Relaxed point defects in YAl3N4 (Cm)

Each is one defect in a periodic cell, named by the atoms that it adds and removes. Nearby atoms may have rearranged, and its site needn't be the most stable one. Unless it was free, the lattice is the bulk crystal's, which may come from another functional.

Cu in place of one Al atom (Al26CuN36Y9, charge -2), loosely relaxed in r2SCAN:
72
Lattice="0 -9.8108 0 9.134 0 5.03 -8.633 -4.9054 5.0634" pbc="T T T"
Y -0.01 -9.812 0.044
N 0.164 -8.108 1.294
N 0.136 -4.907 1.316
N 0.163 -1.704 1.292
Al 1.869 -8.115 2.057
Al 1.843 -4.905 2.063
Al 1.867 -1.693 2.055
Al -1.36 -8.142 2.368
Al -1.344 -4.906 2.436
Al -1.359 -1.669 2.367
N -1.418 -9.811 3.114
N 4.674 -8.181 3.424
N -1.244 -6.539 3.423
N 4.697 -4.905 3.441
N -1.245 -3.272 3.423
N 4.676 -1.629 3.422
N 1.382 -7.951 3.861
N 1.234 -4.902 3.928
N 1.377 -1.849 3.86
N -4.495 -9.811 4.041
N 7.19 -9.811 3.975
N 7.142 -6.566 4.001
N -4.61 -6.524 3.962
N -4.611 -3.286 3.962
N 7.143 -3.245 4.003
Cu 0.765 -9.805 4.091
Al 0.387 -6.526 4.439
Al 0.387 -3.279 4.439
Al -5.445 -11.426 4.501
Al -5.444 -8.195 4.502
Al 6.273 -8.18 4.477
Al -5.518 -4.906 4.482
Al 6.289 -4.906 4.488
Al 6.273 -1.632 4.478
Y -2.435 -9.813 5.016
Y 3.152 -4.909 5.004
Y -2.701 -13.072 5.064
Y 3.17 -11.408 5.066
Y 3.173 -8.217 5.067
Y -2.701 -6.555 5.064
N -2.553 -11.442 6.408
N -2.55 -8.184 6.409
N 3.339 -6.522 6.373
N -2.567 -4.907 6.409
N 3.338 -3.294 6.37
N -5.78 -11.418 6.493
N 3.413 -9.815 6.482
N -5.779 -8.204 6.495
N 5.987 -8.125 6.451
N -5.821 -4.904 6.489
N 6.016 -4.905 6.508
N 5.985 -1.686 6.452
N 0.098 -6.543 6.556
N 0.098 -3.27 6.554
N 0.076 -9.814 6.986
Al 5.043 -6.531 7.109
Al 5.041 -3.281 7.109
Al -0.874 -11.435 7.22
Al 5.162 -9.81 7.182
Al -0.872 -8.191 7.222
Al -0.867 -4.906 7.172
Al -4.046 -11.434 7.503
Al -4.044 -8.187 7.502
Al 1.893 -6.541 7.516
Al -4.074 -4.905 7.501
Al 1.893 -3.272 7.515
Al 1.897 -9.813 7.558
N 2.093 -11.471 8.52
N 2.093 -8.155 8.522
N 1.99 -4.906 8.508
Y 0.502 -11.42 10.018
Y 0.502 -8.202 10.02

Cu in place of one Al atom (Al26CuN36Y9), loosely relaxed in r2SCAN:
72
Lattice="0 -9.8108 0 9.134 0 5.03 -8.633 -4.9054 5.0634" pbc="T T T"
N 0.175 -8.12 1.277
N 0.152 -4.906 1.342
N 0.175 -1.693 1.274
Al 1.885 -8.118 2.004
Al 1.884 -1.692 2.001
Al 1.859 -4.905 2.083
Al -1.313 -8.107 2.375
Al -1.336 -4.905 2.446
Al -1.312 -1.705 2.373
N -1.164 -9.811 3.216
N -1.218 -6.536 3.448
N -1.221 -3.275 3.447
N 4.666 -8.175 3.461
N 4.711 -4.905 3.454
N 4.665 -1.633 3.464
N 1.265 -1.751 3.849
Cu 0.597 -9.808 3.947
N 1.271 -8.053 3.851
N -4.491 -9.81 4.021
N 7.189 -9.81 3.979
N 7.15 -6.571 4.015
N -4.602 -6.527 3.979
N 1.286 -4.902 3.966
N -4.603 -3.282 3.981
N 7.15 -3.237 4.016
Al -5.442 -11.432 4.509
Al -5.441 -8.188 4.512
Al 6.289 -8.186 4.497
Al 0.383 -6.501 4.49
Al -5.502 -4.905 4.483
Al 6.305 -4.905 4.498
Al 0.379 -3.308 4.489
Al 6.287 -1.623 4.499
Y -2.481 -9.809 5.04
Y -2.699 -13.079 5.084
Y 3.14 -11.43 5.065
Y 3.146 -8.193 5.066
Y -2.698 -6.542 5.085
Y 3.218 -4.908 5.051
N -2.547 -11.427 6.413
N 3.367 -9.814 6.426
N -2.548 -8.194 6.416
N 3.373 -6.554 6.381
N -2.566 -4.905 6.434
N 3.37 -3.26 6.383
N -5.77 -11.421 6.52
N -5.769 -8.199 6.522
N 6.028 -8.176 6.523
N 0.113 -6.546 6.549
N -5.817 -4.906 6.513
N 6.022 -4.904 6.524
N 0.112 -3.265 6.548
N 6.032 -1.634 6.525
N 0.085 -9.81 6.97
Al 5.071 -6.542 7.144
Al 5.069 -3.266 7.145
Al -0.868 -11.429 7.229
Al 5.078 -9.81 7.156
Al -0.868 -8.191 7.229
Al -0.86 -4.905 7.177
Al -4.028 -11.43 7.526
Al -4.028 -8.19 7.528
Al 1.913 -6.549 7.523
Al -4.06 -4.905 7.532
Al 1.91 -3.264 7.524
Al 1.886 -9.812 7.571
N 2.104 -11.462 8.523
N 2.108 -8.163 8.521
N 2.02 -4.907 8.489
Y 0.512 -11.407 10.021
Y 0.514 -8.218 10.019
Y 0.504 -4.904 10.09

Cu in place of one Al atom (Al26CuN36Y9, charge +2, atomic moments summing to 1.5 μB), loosely relaxed in r2SCAN:
72
Lattice="0 -9.8108 0 9.134 0 5.03 -8.633 -4.9054 5.0634" pbc="T T T"
N 0.119 -8.252 1.238
N 0.116 -1.563 1.239
N 0.121 -4.906 1.383
Al 1.829 -8.19 2.014
Al 1.827 -1.621 2.012
Al 1.842 -4.905 2.084
Al -1.327 -8.184 2.435
Al -1.327 -1.628 2.437
Al -1.372 -4.908 2.464
Al 4.378 -9.813 2.676
N -1.235 -9.811 3.406
N 4.598 -8.115 3.445
N 4.719 -4.906 3.394
N -1.286 -6.558 3.491
N -1.291 -3.259 3.493
N 4.594 -1.699 3.45
N 1.258 -8.194 3.844
N 1.254 -1.615 3.842
N -4.603 -9.809 3.936
N -4.511 -6.525 4.049
N 1.304 -4.903 3.951
N -4.516 -3.285 4.049
Al 0.383 -9.81 4.394
Al 0.411 -6.573 4.389
Al 6.335 -4.907 4.437
Al 0.407 -3.239 4.387
Al -5.467 -11.449 4.483
Al -5.47 -8.17 4.484
Al 6.176 -8.012 4.491
Al -5.499 -4.908 4.5
Al 6.174 -1.801 4.495
Y -2.693 -9.813 5.02
Y 3.082 -11.496 5.095
Y -8.597 -11.431 5.06
Y -8.598 -8.19 5.058
Y 3.089 -8.126 5.092
Y 3.253 -4.91 5.068
Y -2.617 -6.388 5.262
Y -2.625 -3.416 5.259
N 3.37 -9.812 6.344
N 0.256 -12.892 6.387
N -2.566 -11.501 6.374
N -2.569 -8.12 6.373
N 0.251 -6.729 6.387
N 3.43 -6.519 6.445
N 3.432 -3.296 6.443
N -5.843 -11.44 6.485
N 0.122 -9.809 6.486
N -5.843 -8.182 6.486
N 6.052 -8.181 6.453
N -5.737 -4.906 6.521
N 6.06 -4.907 6.481
N 6.054 -1.634 6.458
Cu -0.315 -4.901 6.647
Al -0.815 -11.411 7.102
Al 5.073 -9.812 7.093
Al -0.818 -8.209 7.105
Al 5.131 -6.527 7.178
Al 5.131 -3.285 7.18
N -2.094 -4.917 7.423
Al -4.112 -11.419 7.464
Al 1.921 -9.811 7.507
Al -4.113 -8.202 7.465
Al 1.938 -6.56 7.522
Al 1.943 -3.252 7.525
N 2.049 -11.439 8.491
N 2.048 -8.183 8.488
N 1.987 -4.907 8.533
N -1.83 -4.906 8.765
N -1.407 -11.454 8.972
N -1.41 -8.169 8.974
Y 0.261 -4.908 9.915

Cu in place of one Al atom (Al26CuN36Y9, charge +4), loosely relaxed in r2SCAN:
72
Lattice="0 -9.8108 0 9.134 0 5.03 -8.633 -4.9054 5.0634" pbc="T T T"
N 0.15 -8.234 1.291
N 0.197 -4.944 1.334
N 0.145 -1.618 1.285
Al 1.869 -8.249 2.011
Al 1.957 -4.921 1.976
Al 1.857 -1.607 2.015
Al -1.392 -8.268 2.334
Al -1.398 -4.93 2.307
Al -1.388 -1.592 2.345
Al 4.549 -3.285 2.51
Al 4.478 -0.05 2.538
N -1.315 -6.568 3.263
N -1.319 -3.289 3.266
N -1.25 -9.829 3.401
N 4.643 -8.215 3.482
N 4.65 -4.951 3.462
N 4.621 -1.688 3.513
Al 0.436 -6.547 3.696
N 1.281 -4.909 3.807
Al 0.419 -3.276 3.773
N 1.25 -8.181 3.867
N -4.705 -6.61 3.94
N 1.24 -1.637 3.862
N -4.678 -13.07 3.96
N -4.571 -9.828 4.008
N 7.157 -6.581 3.993
N 7.127 -3.335 4.058
N 7.042 -9.872 4.157
Al 0.364 -9.812 4.333
Al 6.229 -8.214 4.525
Al 6.229 -4.972 4.533
Al -5.454 -11.374 4.618
Al -5.471 -8.296 4.61
Al 6.207 -1.689 4.562
Al -5.368 -4.938 4.747
Y -2.726 -6.66 4.954
Y -2.697 -3.304 4.998
Y 3.102 -11.493 5.105
Y -2.666 -9.855 5.057
Y 3.125 -8.182 5.074
Y 3.122 -4.944 5.073
N -2.92 -5.006 6.242
N -2.581 -11.517 6.414
N 3.337 -9.832 6.399
N -2.584 -8.193 6.432
N 3.483 -6.558 6.371
N 3.507 -3.325 6.378
N 0.09 -12.866 6.467
N -5.79 -11.482 6.536
N -5.793 -8.184 6.531
N 6.012 -8.23 6.497
N 6.048 -4.947 6.472
N 6.013 -1.64 6.521
N 0.073 -9.811 6.63
N -5.82 -4.932 6.601
N 0.001 -4.202 6.657
Al 5.193 -6.588 7.05
Al 5.042 -9.837 7.133
Al 5.212 -3.291 7.06
Al -1.001 -11.292 7.263
Al -1.105 -8.527 7.361
Cu -1.421 -5.053 7.362
Al -4.068 -11.507 7.562
Al 1.932 -9.828 7.57
Al 2.707 -6.564 7.975
Al 2.734 -3.291 7.982
N 2.117 -11.451 8.557
N 2.09 -8.213 8.561
N 2.239 -4.925 8.649
Y 0.482 -4.923 9.944
Y 0.518 -11.492 10.056
Y 0.505 -8.191 10.076

Cu in place of one Al atom (Al26CuN36Y9, charge -4), loosely relaxed in r2SCAN:
72
Lattice="0 -9.8108 0 9.134 0 5.03 -8.633 -4.9054 5.0634" pbc="T T T"
N 0.168 -8.176 1.137
N 0.164 -4.906 1.095
N 0.163 -1.632 1.128
Al 1.951 -4.902 1.767
Al 1.872 -8.141 1.921
Al 1.867 -1.66 1.917
Al -1.442 -4.902 2.125
Al -1.386 -8.194 2.21
Al -1.386 -1.607 2.207
Al 4.538 -9.813 2.506
N -1.331 -9.806 3.114
N -1.312 -6.519 3.071
N -1.313 -3.28 3.068
N 4.603 -4.907 3.424
N 4.564 -8.16 3.475
N 1.422 -4.894 3.531
N 4.56 -1.653 3.476
N 1.291 -7.916 3.716
N 1.28 -1.867 3.709
Cu 0.661 -9.794 3.85
Al 0.354 -6.353 3.881
Al 0.352 -3.438 3.886
N -4.38 -9.811 4.043
N -4.404 -6.525 4.023
N -4.408 -3.287 4.02
N 6.933 -9.814 4.143
N 6.94 -6.54 4.162
N 6.941 -3.277 4.16
Al -5.279 -11.452 4.536
Al -5.28 -8.17 4.536
Al 6.13 -8.179 4.576
Al -5.315 -4.907 4.58
Al 6.135 -4.908 4.554
Al 6.129 -1.637 4.575
Y -2.361 -9.818 5.024
Y 3.057 -4.911 5.02
Y 2.986 -11.436 5.053
Y 2.993 -8.193 5.055
Y -2.404 -6.491 5.056
Y -2.406 -3.331 5.052
N -5.699 -11.454 6.426
N -2.492 -11.475 6.424
N 3.335 -9.816 6.425
N -5.7 -8.163 6.427
N -2.494 -8.162 6.424
N 3.302 -6.537 6.395
N 3.298 -3.283 6.393
N 5.899 -8.169 6.506
N -5.763 -4.904 6.516
N -2.6 -4.911 6.493
N 5.871 -4.906 6.478
N 5.898 -1.643 6.504
Al 5.032 -6.543 7.146
Al 5.03 -3.268 7.143
Al 5.065 -9.811 7.16
N 0.082 -9.818 7.405
Al -0.934 -4.911 7.392
N 0.097 -13.067 7.539
Al -4.039 -11.455 7.509
Al -0.948 -11.457 7.469
Al -4.041 -8.169 7.51
Al -0.948 -8.178 7.465
N 0.098 -6.566 7.52
Al 1.989 -13.086 7.711
Al 1.987 -9.815 7.689
Al 1.991 -6.542 7.71
N 2.298 -11.443 8.601
N 2.296 -8.186 8.601
N 2.283 -4.909 8.618
Y 0.481 -11.471 9.83
Y 0.478 -8.151 9.83
Y 0.452 -4.898 9.834

Cu in place of one Al atom (Al26CuN36Y9, charge -3, atomic moments summing to 0.4 μB), loosely relaxed in r2SCAN:
72
Lattice="0 -9.8108 0 9.134 0 5.03 -8.633 -4.9054 5.0634" pbc="T T T"
N 0.164 -4.912 1.149
N 0.164 -1.647 1.146
N 0.168 -8.16 1.158
Al 1.957 -4.9 1.807
Al 1.898 -8.157 1.91
Al 1.887 -1.651 1.911
Al -1.401 -8.202 2.216
Al -1.455 -4.901 2.155
Al -1.402 -1.602 2.209
N -1.337 -9.807 3.116
N -1.307 -6.523 3.124
N -1.312 -3.276 3.102
N 4.605 -4.906 3.435
N 4.583 -8.167 3.47
N 4.58 -1.646 3.469
N 1.375 -4.893 3.604
N 1.332 -7.951 3.703
N 1.319 -1.843 3.702
Al 0.402 -6.426 3.752
Al 0.376 -3.37 3.811
Cu 0.653 -9.799 3.851
N -4.396 -9.809 4.048
N -4.421 -6.53 4.027
N -4.421 -3.284 4.028
N 6.961 -9.815 4.156
N 6.957 -6.541 4.158
N 6.961 -3.272 4.154
Al -5.298 -11.446 4.536
Al -5.304 -8.177 4.535
Al 6.144 -8.178 4.577
Al -5.33 -4.907 4.564
Al 6.148 -4.907 4.554
Al 6.141 -1.638 4.576
Y -2.372 -9.817 5.025
Y 3.072 -4.911 5.041
Y 3.014 -11.432 5.06
Y 3.023 -8.2 5.061
Y -2.447 -6.512 5.067
Y -2.434 -3.307 5.061
N -2.503 -11.462 6.43
N -5.708 -11.447 6.441
N 3.34 -9.816 6.437
N -5.711 -8.171 6.441
N -2.507 -8.17 6.429
N 3.302 -6.54 6.4
N 3.301 -3.281 6.401
N 5.903 -8.162 6.51
N -5.754 -4.906 6.498
N -2.571 -4.909 6.484
N 5.877 -4.907 6.491
N 5.899 -1.648 6.507
Al 5.021 -6.546 7.15
Al 5.066 -9.811 7.17
Al 5.022 -3.265 7.152
N 0.086 -13.074 7.433
N 0.078 -9.816 7.387
Al -0.944 -8.179 7.447
N 0.08 -6.551 7.373
Al -0.944 -4.904 7.425
Al -4.037 -11.453 7.518
Al -0.943 -11.452 7.453
Al -4.041 -8.17 7.517
Al -4.08 -4.907 7.561
Al 1.971 -13.087 7.696
Al 1.974 -9.814 7.682
Al 1.965 -6.54 7.687
N 2.276 -11.447 8.601
N 2.269 -8.177 8.598
N 2.258 -4.912 8.61
Y 0.478 -11.457 9.847
Y 0.476 -8.171 9.855
Y 0.468 -4.898 9.877

Cu in place of one Al atom (Al26CuN36Y9, charge -1, atomic moments summing to 0.8 μB), loosely relaxed in r2SCAN:
72
Lattice="0 -9.8108 0 9.134 0 5.03 -8.633 -4.9054 5.0634" pbc="T T T"
Y 0.009 -9.812 0.016
N 0.171 -8.115 1.285
N 0.153 -4.906 1.334
N 0.171 -1.696 1.285
Al 1.879 -8.113 2.034
Al 1.879 -1.694 2.033
Al 1.858 -4.904 2.08
Al -1.329 -8.131 2.384
Al -1.332 -4.904 2.447
Al -1.328 -1.676 2.383
N -1.24 -9.809 3.214
N 4.679 -8.18 3.45
N -1.222 -6.537 3.438
N -1.222 -3.27 3.437
N 4.679 -1.63 3.449
N 4.708 -4.905 3.451
N 1.332 -8.02 3.858
N 1.328 -1.781 3.859
N -4.504 -9.81 4.019
Cu 0.581 -9.806 3.979
N 7.198 -9.811 3.981
N 7.142 -6.573 4.015
N -4.596 -6.528 3.98
N 1.272 -4.902 3.955
N -4.598 -3.281 3.98
N 7.143 -3.238 4.016
Al -5.445 -11.434 4.514
Al -5.444 -8.186 4.514
Al 6.288 -8.188 4.499
Al 0.396 -6.52 4.463
Al -5.496 -4.905 4.49
Al 6.301 -4.905 4.497
Al 0.396 -3.286 4.462
Al 6.287 -1.624 4.498
Y -2.489 -9.811 5.029
Y 3.194 -4.907 5.037
Y -2.686 -13.083 5.077
Y 3.161 -11.436 5.062
Y 3.162 -8.19 5.063
Y -2.685 -6.539 5.078
N -2.545 -11.434 6.412
N 3.366 -9.814 6.436
N -2.546 -8.19 6.413
N 3.368 -6.539 6.385
N -2.56 -4.906 6.43
N 3.366 -3.276 6.385
N -5.768 -11.419 6.513
N -5.767 -8.2 6.514
N 6.011 -8.164 6.505
N -5.816 -4.905 6.507
N 6.028 -4.904 6.518
N 6.011 -1.645 6.504
N 0.112 -6.547 6.554
N 0.112 -3.264 6.553
N 0.083 -9.811 7.011
Al 5.068 -6.537 7.137
Al 5.067 -3.273 7.137
Al -0.871 -11.428 7.232
Al 5.086 -9.809 7.157
Al -0.871 -8.195 7.232
Al -0.855 -4.906 7.177
Al -4.029 -11.435 7.52
Al -4.029 -8.186 7.52
Al 1.911 -6.546 7.524
Al -4.062 -4.905 7.522
Al 1.91 -3.267 7.524
Al 1.89 -9.813 7.576
N 2.105 -11.469 8.528
N 2.105 -8.156 8.527
N 2.021 -4.906 8.498
Y 0.505 -11.411 10.021
Y 0.507 -8.21 10.022

Cu in place of one Al atom (Al26CuN36Y9, charge +1, atomic moments summing to 0.8 μB), loosely relaxed in r2SCAN:
72
Lattice="0 -9.8108 0 9.134 0 5.03 -8.633 -4.9054 5.0634" pbc="T T T"
N 0.116 -8.255 1.23
N 0.119 -1.552 1.226
N 0.119 -4.905 1.392
Al 1.832 -8.203 2.009
Al 1.834 -1.605 2.009
Al 1.842 -4.905 2.087
Al -1.326 -8.179 2.434
Al -1.325 -1.626 2.427
Al -1.373 -4.907 2.479
Al 4.46 -9.803 2.655
N -1.226 -9.811 3.403
N 4.71 -4.907 3.41
N 4.573 -8.094 3.464
N -1.284 -6.555 3.499
N -1.283 -3.253 3.491
N 4.573 -1.714 3.454
N 1.258 -8.196 3.839
N 1.257 -1.614 3.841
N -4.609 -9.809 3.934
N 1.311 -4.904 3.958
N -4.505 -6.518 4.069
N -4.515 -3.282 4.056
Al 0.386 -9.81 4.395
Al 6.191 -8.052 4.445
Al 0.408 -6.578 4.396
Al 6.335 -4.905 4.442
Al 0.407 -3.235 4.393
Al 6.197 -1.757 4.439
Al -5.467 -11.451 4.487
Al -5.463 -8.163 4.49
Al -5.496 -4.906 4.511
Y -2.697 -9.812 5.004
Y 3.09 -11.491 5.09
Y -8.607 -11.425 5.065
Y -8.602 -8.195 5.064
Y 3.086 -8.126 5.098
Y 3.259 -4.91 5.082
Y -2.59 -6.394 5.341
Y -2.611 -3.417 5.298
N 3.37 -9.811 6.348
N 0.246 -12.879 6.391
N -2.574 -11.476 6.382
N -2.57 -8.165 6.387
N 0.259 -6.75 6.387
N -5.845 -11.438 6.488
N 0.13 -9.815 6.489
N -5.846 -8.183 6.488
N 6.056 -8.18 6.454
N 3.434 -6.519 6.461
N -5.725 -4.901 6.529
N 6.058 -4.904 6.49
N 3.427 -3.289 6.45
N 6.054 -1.631 6.451
Cu -0.281 -4.902 6.631
Al -0.822 -11.41 7.109
Al 5.079 -9.809 7.085
Al -0.814 -8.217 7.112
Al 5.139 -6.53 7.195
Al 5.133 -3.277 7.184
N -2.194 -4.972 7.279
Al -4.114 -11.418 7.477
Al 1.924 -9.812 7.513
Al -4.115 -8.208 7.476
Al 1.93 -6.564 7.523
Al 1.933 -3.247 7.528
N 2.046 -11.438 8.5
N 2.05 -8.183 8.498
N 1.979 -4.906 8.537
N -1.853 -4.907 8.702
N -1.41 -11.444 8.974
N -1.407 -8.177 8.975
Y 0.209 -4.902 9.879

Cu in place of one Al atom (Al26CuN36Y9, charge +3, atomic moments summing to 0.7 μB), loosely relaxed in r2SCAN:
72
Lattice="0 -9.8108 0 9.134 0 5.03 -8.633 -4.9054 5.0634" pbc="T T T"
Y 0.043 -9.814 0.152
N 0.129 -8.112 1.394
N 0.121 -4.909 1.435
N 0.128 -1.705 1.394
N 2.646 -9.812 1.477
Al 1.84 -4.906 2.131
Al 1.776 -7.993 2.171
Al 1.775 -1.818 2.171
Al -1.349 -8.138 2.521
Al -1.374 -4.907 2.535
Al -1.351 -1.677 2.522
Cu 5.104 -9.811 2.864
N -1.145 -9.812 3.406
N 4.89 -8.036 3.412
N 4.758 -4.907 3.424
N 4.894 -1.777 3.411
N -1.335 -6.53 3.607
N -1.336 -3.284 3.608
N -4.591 -9.807 3.923
N -4.596 -6.528 3.935
N -4.595 -3.272 3.933
N 1.312 -8.135 3.998
Al -5.526 -4.902 3.983
N 1.275 -4.904 4.002
N 1.312 -1.673 3.998
Al -5.48 -11.426 4.44
Al -5.479 -8.19 4.441
Al 0.442 -9.811 4.473
Al 6.444 -8.085 4.484
Al 0.368 -6.529 4.508
Al 6.374 -4.905 4.461
Al 0.367 -3.282 4.509
Al 6.446 -1.727 4.484
Y -2.652 -9.814 4.971
Y 3.322 -8.165 4.968
Y 3.247 -4.906 5.04
Y 3.323 -1.646 4.968
Y -8.567 -11.408 5.069
Y -8.566 -8.219 5.07
Y -2.799 -6.385 5.302
Y -2.806 -3.43 5.298
N -2.552 -11.476 6.326
N 3.399 -9.812 6.311
N -2.551 -8.154 6.326
N 3.416 -6.559 6.386
N -4.7 -4.914 6.401
N 3.415 -3.254 6.383
N -5.801 -11.43 6.531
N 0.122 -9.811 6.48
N -5.802 -8.191 6.531
N 6.092 -8.173 6.472
N 0.118 -6.559 6.509
N 6.062 -4.905 6.491
N 0.12 -3.251 6.51
N 6.092 -1.637 6.473
Al -0.834 -11.413 7.122
Al 5.1 -9.81 7.08
Al -0.833 -8.21 7.123
Al 5.152 -6.564 7.096
Al 5.151 -3.244 7.096
Al 1.914 -12.949 7.421
Al 1.922 -9.81 7.438
Al 1.914 -6.67 7.423
Al -0.162 -4.905 7.4
Al -4.019 -11.381 7.475
Al -4.019 -8.244 7.476
N 1.797 -4.904 8.317
N 2.044 -11.414 8.463
N 2.045 -8.206 8.462
N -1.366 -4.906 8.917
N -1.329 -11.4 8.983
N -1.327 -8.222 8.983
